Relaxed crystal structures

ScAs (Fm-3m), relaxed in PBEsol:
{"group": "Fm-3m", "cell": {"a": 5.41}, "sites": [["Sc", "4a", 0, 0, 0], ["As", "4b", 0.5, 0.5, 0.5]]}
